Relaxed structures from a DFT study of cyclo[CH2CH2CH2CH2CH2] adsorbed on Al-terminated θ-CuAl2(001)

They can include metastable forms and reference structures, such as a clean host or a free molecule. Learned potentials proposed many of the starting structures, and made any amorphous part.

A slab (Al64C5Cu24H10), relaxed in rev-vdW-DF2 with the first 48 atoms held:
103
Lattice="12.0884 0 0 0 12.0884 0 0 0 25" pbc="T T F"
Al 3.979 0.957 6
Al 10.023 0.957 6
Al 0.957 2.065 6
Al 7.001 2.065 6
Al 5.088 3.979 6
Al 11.132 3.979 6
Al 2.065 5.088 6
Al 8.11 5.088 6
Al 3.979 7.001 6
Al 10.023 7.001 6
Al 0.957 8.11 6
Al 7.001 8.11 6
Al 5.088 10.023 6
Al 11.132 10.023 6
Al 2.065 11.132 6
Al 8.11 11.132 6
Cu 0 0 7.218
Cu 6.044 0 7.218
Cu 3.022 3.022 7.218
Cu 9.066 3.022 7.218
Cu 0 6.044 7.218
Cu 6.044 6.044 7.218
Cu 3.022 9.066 7.218
Cu 9.066 9.066 7.218
Al 2.065 0.957 8.435
Al 8.11 0.957 8.435
Al 5.088 2.065 8.435
Al 11.132 2.065 8.435
Al 0.957 3.979 8.435
Al 7.001 3.979 8.435
Al 3.979 5.088 8.435
Al 10.023 5.088 8.435
Al 2.065 7.001 8.435
Al 8.11 7.001 8.435
Al 5.088 8.11 8.435
Al 11.132 8.11 8.435
Al 0.957 10.023 8.435
Al 7.001 10.023 8.435
Al 3.979 11.132 8.435
Al 10.023 11.132 8.435
Cu 0 0 9.653
Cu 6.044 0 9.653
Cu 3.022 3.022 9.653
Cu 9.066 3.022 9.653
Cu 0 6.044 9.653
Cu 6.044 6.044 9.653
Cu 3.022 9.066 9.653
Cu 9.066 9.066 9.653
Al 3.968 0.945 10.819
Al 10.011 0.944 10.817
Al 0.945 2.076 10.818
Al 6.99 2.078 10.817
Al 5.099 3.968 10.812
Al 11.143 3.968 10.815
Al 2.075 5.096 10.816
Al 8.125 5.097 10.809
Al 3.964 6.987 10.812
Al 10.016 6.987 10.812
Al 0.945 8.12 10.818
Al 6.987 8.129 10.812
Al 5.098 10.019 10.812
Al 11.143 10.011 10.816
Al 2.077 11.142 10.817
Al 8.119 11.143 10.815
Cu -0.001 0 12.126
Cu 6.042 0.01 12.123
Cu 3.019 3.018 12.125
Cu 9.065 3.018 12.124
Cu 0.002 6.044 12.123
Cu 6.044 6.053 12.126
Cu 3.017 9.064 12.124
Cu 9.063 9.064 12.124
Al 2.102 0.916 13.099
Al 8.14 0.923 13.102
Al 5.119 2.106 13.102
Al 11.162 2.098 13.101
Al 0.928 3.953 13.106
Al 6.975 3.959 13.098
Al 3.951 5.111 13.096
Al 10.01 5.099 13.111
Al 2.097 6.964 13.1
Al 8.162 6.951 13.068
Al 11.155 8.134 13.105
Al 5.127 8.165 13.073
Al 0.922 9.992 13.103
Al 6.979 10.017 13.109
Al 3.96 11.149 13.112
Al 9.994 11.155 13.105
H 7.418 7.559 15.538
H 4.737 7.448 15.59
H 4.99 5.101 15.915
H 7.373 5.198 15.868
C 7.309 7.27 16.604
C 5.396 5.714 16.738
C 6.949 5.775 16.708
C 4.916 7.177 16.651
H 6.046 9.062 16.888
H 8.259 7.524 17.097
H 3.971 7.356 17.184
C 6.093 8.002 17.182
H 7.37 5.341 17.627
H 5.046 5.251 17.673
H 6.116 7.962 18.285

A slab (Al64C5Cu24H10), relaxed in rev-vdW-DF2 with the first 48 atoms held:
103
Lattice="12.0884 0 0 0 12.0884 0 0 0 25" pbc="T T F"
Al 3.979 0.957 6
Al 10.023 0.957 6
Al 0.957 2.065 6
Al 7.001 2.065 6
Al 5.088 3.979 6
Al 11.132 3.979 6
Al 2.065 5.088 6
Al 8.11 5.088 6
Al 3.979 7.001 6
Al 10.023 7.001 6
Al 0.957 8.11 6
Al 7.001 8.11 6
Al 5.088 10.023 6
Al 11.132 10.023 6
Al 2.065 11.132 6
Al 8.11 11.132 6
Cu 0 0 7.218
Cu 6.044 0 7.218
Cu 3.022 3.022 7.218
Cu 9.066 3.022 7.218
Cu 0 6.044 7.218
Cu 6.044 6.044 7.218
Cu 3.022 9.066 7.218
Cu 9.066 9.066 7.218
Al 2.065 0.957 8.435
Al 8.11 0.957 8.435
Al 5.088 2.065 8.435
Al 11.132 2.065 8.435
Al 0.957 3.979 8.435
Al 7.001 3.979 8.435
Al 3.979 5.088 8.435
Al 10.023 5.088 8.435
Al 2.065 7.001 8.435
Al 8.11 7.001 8.435
Al 5.088 8.11 8.435
Al 11.132 8.11 8.435
Al 0.957 10.023 8.435
Al 7.001 10.023 8.435
Al 3.979 11.132 8.435
Al 10.023 11.132 8.435
Cu 0 0 9.653
Cu 6.044 0 9.653
Cu 3.022 3.022 9.653
Cu 9.066 3.022 9.653
Cu 0 6.044 9.653
Cu 6.044 6.044 9.653
Cu 3.022 9.066 9.653
Cu 9.066 9.066 9.653
Al 3.967 0.947 10.817
Al 10.013 0.945 10.815
Al 0.945 2.071 10.809
Al 6.99 2.076 10.817
Al 5.101 3.968 10.815
Al 11.143 3.962 10.809
Al 2.082 5.103 10.812
Al 8.121 5.1 10.814
Al 3.971 6.993 10.816
Al 10.011 6.991 10.812
Al 0.947 8.12 10.816
Al 6.989 8.121 10.816
Al 5.098 10.012 10.818
Al 11.144 10.009 10.816
Al 2.077 11.144 10.818
Al 8.121 11.144 10.817
Cu 6.044 0.001 12.127
Cu 3.025 3.027 12.123
Cu 9.068 3.023 12.125
Cu 0.004 6.038 12.125
Cu 6.049 6.045 12.123
Cu 3.024 9.071 12.125
Cu 9.066 9.07 12.124
Cu 0.003 12.079 12.123
Al 2.084 0.942 13.11
Al 8.14 0.93 13.104
Al 5.116 2.097 13.104
Al 11.152 2.074 13.107
Al 0.912 3.925 13.068
Al 6.974 3.951 13.103
Al 3.957 5.12 13.101
Al 9.987 5.126 13.086
Al 2.102 6.974 13.098
Al 8.136 6.981 13.107
Al 5.113 8.133 13.108
Al 11.155 8.13 13.103
Al 0.924 9.983 13.101
Al 6.968 9.99 13.1
Al 3.941 11.174 13.099
Al 9.995 11.163 13.101
H 1.729 4.262 15.565
H 11.935 6.398 15.614
H 10.774 4.398 15.732
H 0.121 2.647 16.486
C 11.95 6.013 16.648
H 2.029 6.466 16.629
C 1.571 4.304 16.663
C 11.244 4.63 16.706
C 0.261 3.596 17.027
H 2.46 3.853 17.129
C 1.319 5.756 17.08
H 11.454 6.768 17.274
H 10.435 4.606 17.451
H 0.26 3.36 18.104
H 1.415 5.845 18.175

A slab (Al64C5Cu24H10), relaxed in rev-vdW-DF2 with the first 48 atoms held:
103
Lattice="12.0884 0 0 0 12.0884 0 0 0 25" pbc="T T F"
Al 3.979 0.957 6
Al 10.023 0.957 6
Al 0.957 2.065 6
Al 7.001 2.065 6
Al 5.088 3.979 6
Al 11.132 3.979 6
Al 2.065 5.088 6
Al 8.11 5.088 6
Al 3.979 7.001 6
Al 10.023 7.001 6
Al 0.957 8.11 6
Al 7.001 8.11 6
Al 5.088 10.023 6
Al 11.132 10.023 6
Al 2.065 11.132 6
Al 8.11 11.132 6
Cu 0 0 7.218
Cu 6.044 0 7.218
Cu 3.022 3.022 7.218
Cu 9.066 3.022 7.218
Cu 0 6.044 7.218
Cu 6.044 6.044 7.218
Cu 3.022 9.066 7.218
Cu 9.066 9.066 7.218
Al 2.065 0.957 8.435
Al 8.11 0.957 8.435
Al 5.088 2.065 8.435
Al 11.132 2.065 8.435
Al 0.957 3.979 8.435
Al 7.001 3.979 8.435
Al 3.979 5.088 8.435
Al 10.023 5.088 8.435
Al 2.065 7.001 8.435
Al 8.11 7.001 8.435
Al 5.088 8.11 8.435
Al 11.132 8.11 8.435
Al 0.957 10.023 8.435
Al 7.001 10.023 8.435
Al 3.979 11.132 8.435
Al 10.023 11.132 8.435
Cu 0 0 9.653
Cu 6.044 0 9.653
Cu 3.022 3.022 9.653
Cu 9.066 3.022 9.653
Cu 0 6.044 9.653
Cu 6.044 6.044 9.653
Cu 3.022 9.066 9.653
Cu 9.066 9.066 9.653
Al 3.971 0.944 10.809
Al 10.011 0.946 10.815
Al 0.94 2.083 10.81
Al 6.989 2.077 10.818
Al 5.098 3.968 10.815
Al 11.14 3.971 10.817
Al 2.075 5.099 10.816
Al 8.121 5.099 10.817
Al 3.967 6.989 10.817
Al 10.012 6.99 10.817
Al 0.945 8.121 10.817
Al 6.989 8.121 10.817
Al 5.099 10.011 10.815
Al 11.143 10.012 10.813
Al 2.08 11.141 10.808
Al 8.123 11.142 10.817
Cu 0.001 0.004 12.121
Cu 6.049 0.001 12.124
Cu 3.019 3.022 12.12
Cu 9.063 3.023 12.125
Cu -0.001 6.048 12.125
Cu 6.043 6.045 12.126
Cu 3.02 9.064 12.125
Cu 9.065 9.066 12.125
Al 2.11 0.914 13.066
Al 8.147 0.922 13.101
Al 5.111 2.092 13.103
Al 11.16 2.101 13.099
Al 6.966 3.948 13.102
Al 0.928 3.955 13.105
Al 3.95 5.11 13.106
Al 9.996 5.114 13.108
Al 2.096 6.968 13.103
Al 8.141 6.968 13.1
Al 5.115 8.14 13.103
Al 11.162 8.144 13.103
Al 0.928 10 13.099
Al 6.971 9.994 13.103
Al 3.96 11.153 13.101
Al 10.005 11.155 13.108
H 0.195 0.492 15.591
H 2.438 1.987 15.61
H 1.73 10.825 15.959
H 3.709 0.032 16.232
C 0.457 0.391 16.661
C 2.423 1.762 16.696
H 0.378 2.596 16.811
C 1.655 11.513 16.819
C 2.917 0.325 16.942
H 11.64 0.04 17.178
C 0.97 1.742 17.178
H 3.046 2.524 17.187
H 1.538 10.883 17.713
H 3.348 0.245 17.951
H 0.939 1.765 18.281

A slab (Al64C5Cu24H10), relaxed in rev-vdW-DF2 with the first 48 atoms held:
103
Lattice="12.0884 0 0 0 12.0884 0 0 0 25" pbc="T T F"
Al 3.979 0.957 6
Al 10.023 0.957 6
Al 0.957 2.065 6
Al 7.001 2.065 6
Al 5.088 3.979 6
Al 11.132 3.979 6
Al 2.065 5.088 6
Al 8.11 5.088 6
Al 3.979 7.001 6
Al 10.023 7.001 6
Al 0.957 8.11 6
Al 7.001 8.11 6
Al 5.088 10.023 6
Al 11.132 10.023 6
Al 2.065 11.132 6
Al 8.11 11.132 6
Cu 0 0 7.218
Cu 6.044 0 7.218
Cu 3.022 3.022 7.218
Cu 9.066 3.022 7.218
Cu 0 6.044 7.218
Cu 6.044 6.044 7.218
Cu 3.022 9.066 7.218
Cu 9.066 9.066 7.218
Al 2.065 0.957 8.435
Al 8.11 0.957 8.435
Al 5.088 2.065 8.435
Al 11.132 2.065 8.435
Al 0.957 3.979 8.435
Al 7.001 3.979 8.435
Al 3.979 5.088 8.435
Al 10.023 5.088 8.435
Al 2.065 7.001 8.435
Al 8.11 7.001 8.435
Al 5.088 8.11 8.435
Al 11.132 8.11 8.435
Al 0.957 10.023 8.435
Al 7.001 10.023 8.435
Al 3.979 11.132 8.435
Al 10.023 11.132 8.435
Cu 0 0 9.653
Cu 6.044 0 9.653
Cu 3.022 3.022 9.653
Cu 9.066 3.022 9.653
Cu 0 6.044 9.653
Cu 6.044 6.044 9.653
Cu 3.022 9.066 9.653
Cu 9.066 9.066 9.653
Al 3.965 0.94 10.812
Al 10.01 0.946 10.816
Al 0.941 2.079 10.812
Al 6.991 2.079 10.812
Al 5.1 3.969 10.811
Al 11.14 3.97 10.812
Al 2.078 5.1 10.813
Al 8.121 5.099 10.816
Al 3.968 6.99 10.816
Al 10.012 6.99 10.818
Al 0.946 8.122 10.818
Al 6.989 8.123 10.817
Al 5.097 10.013 10.817
Al 11.143 10.013 10.817
Al 2.076 11.138 10.812
Al 8.12 11.143 10.817
Cu 6.041 0.002 12.126
Cu 12.084 0.003 12.124
Cu 3.019 3.018 12.127
Cu 9.063 3.023 12.122
Cu -0.001 6.049 12.124
Cu 6.044 6.048 12.124
Cu 3.02 9.062 12.123
Cu 9.065 9.066 12.127
Al 2.102 0.908 13.078
Al 8.133 0.932 13.104
Al 5.131 2.11 13.079
Al 11.154 2.097 13.101
Al 0.918 3.95 13.087
Al 6.98 3.963 13.109
Al 3.952 5.113 13.097
Al 10 5.109 13.107
Al 2.097 6.967 13.103
Al 8.144 6.965 13.099
Al 5.114 8.139 13.104
Al 11.168 8.149 13.099
Al 0.936 10.005 13.11
Al 6.969 9.996 13.103
Al 3.955 11.146 13.111
Al 9.989 11.164 13.102
H 1.522 1.728 15.61
H 4.207 1.756 15.594
H 1.676 4.087 15.856
H 4.059 4.123 15.888
C 1.677 2.038 16.664
C 4.072 2.058 16.653
C 2.087 3.524 16.712
C 3.641 3.536 16.724
H 2.891 0.216 16.966
C 2.883 1.284 17.233
H 0.734 1.831 17.192
H 5.026 1.859 17.164
H 1.688 4.006 17.617
H 4.016 4.001 17.648
H 2.889 1.353 18.335

A slab (Al64C5Cu24H10), relaxed in rev-vdW-DF2 with the first 48 atoms held:
103
Lattice="12.0884 0 0 0 12.0884 0 0 0 25" pbc="T T F"
Al 3.979 0.957 6
Al 10.023 0.957 6
Al 0.957 2.065 6
Al 7.001 2.065 6
Al 5.088 3.979 6
Al 11.132 3.979 6
Al 2.065 5.088 6
Al 8.11 5.088 6
Al 3.979 7.001 6
Al 10.023 7.001 6
Al 0.957 8.11 6
Al 7.001 8.11 6
Al 5.088 10.023 6
Al 11.132 10.023 6
Al 2.065 11.132 6
Al 8.11 11.132 6
Cu 0 0 7.218
Cu 6.044 0 7.218
Cu 3.022 3.022 7.218
Cu 9.066 3.022 7.218
Cu 0 6.044 7.218
Cu 6.044 6.044 7.218
Cu 3.022 9.066 7.218
Cu 9.066 9.066 7.218
Al 2.065 0.957 8.435
Al 8.11 0.957 8.435
Al 5.088 2.065 8.435
Al 11.132 2.065 8.435
Al 0.957 3.979 8.435
Al 7.001 3.979 8.435
Al 3.979 5.088 8.435
Al 10.023 5.088 8.435
Al 2.065 7.001 8.435
Al 8.11 7.001 8.435
Al 5.088 8.11 8.435
Al 11.132 8.11 8.435
Al 0.957 10.023 8.435
Al 7.001 10.023 8.435
Al 3.979 11.132 8.435
Al 10.023 11.132 8.435
Cu 0 0 9.653
Cu 6.044 0 9.653
Cu 3.022 3.022 9.653
Cu 9.066 3.022 9.653
Cu 0 6.044 9.653
Cu 6.044 6.044 9.653
Cu 3.022 9.066 9.653
Cu 9.066 9.066 9.653
Al 3.968 0.946 10.817
Al 10.01 0.95 10.809
Al 0.945 2.076 10.816
Al 6.99 2.076 10.815
Al 5.099 3.966 10.817
Al 11.143 3.967 10.819
Al 2.076 5.098 10.818
Al 8.12 5.101 10.816
Al 3.967 6.989 10.817
Al 10.012 6.989 10.815
Al 0.951 8.117 10.815
Al 6.99 8.12 10.812
Al 5.101 10.011 10.816
Al 11.151 10.006 10.81
Al 2.079 11.143 10.813
Al 8.119 11.147 10.808
Cu 3.023 3.02 12.126
Cu 9.068 3.029 12.124
Cu 0.001 6.038 12.125
Cu 6.043 6.041 12.124
Cu 3.03 9.064 12.123
Cu 9.073 9.069 12.122
Cu 0.001 12.084 12.12
Cu 6.044 12.085 12.126
Al 2.088 0.926 13.106
Al 8.127 0.945 13.107
Al 5.119 2.092 13.103
Al 11.154 2.082 13.107
Al 0.922 3.939 13.101
Al 6.973 3.948 13.102
Al 3.945 5.12 13.1
Al 9.986 5.128 13.1
Al 2.091 6.977 13.108
Al 8.13 6.983 13.106
Al 5.122 8.136 13.104
Al 11.176 8.14 13.09
Al 0.94 9.993 13.1
Al 6.977 9.99 13.096
Al 3.948 11.162 13.102
Al 9.976 11.183 13.062
H 9.547 8.858 15.544
H 11.127 11.095 15.537
H 7.966 10.547 15.857
H 9.286 0.383 16.333
C 9.492 9.152 16.608
C 10.954 11.059 16.632
H 11.695 8.976 16.662
C 8.592 10.406 16.756
C 9.556 11.605 16.959
C 10.886 9.596 17.078
H 11.768 11.632 17.101
H 9.108 8.281 17.158
H 7.898 10.307 17.603
H 9.528 11.945 18.006
H 10.955 9.539 18.179
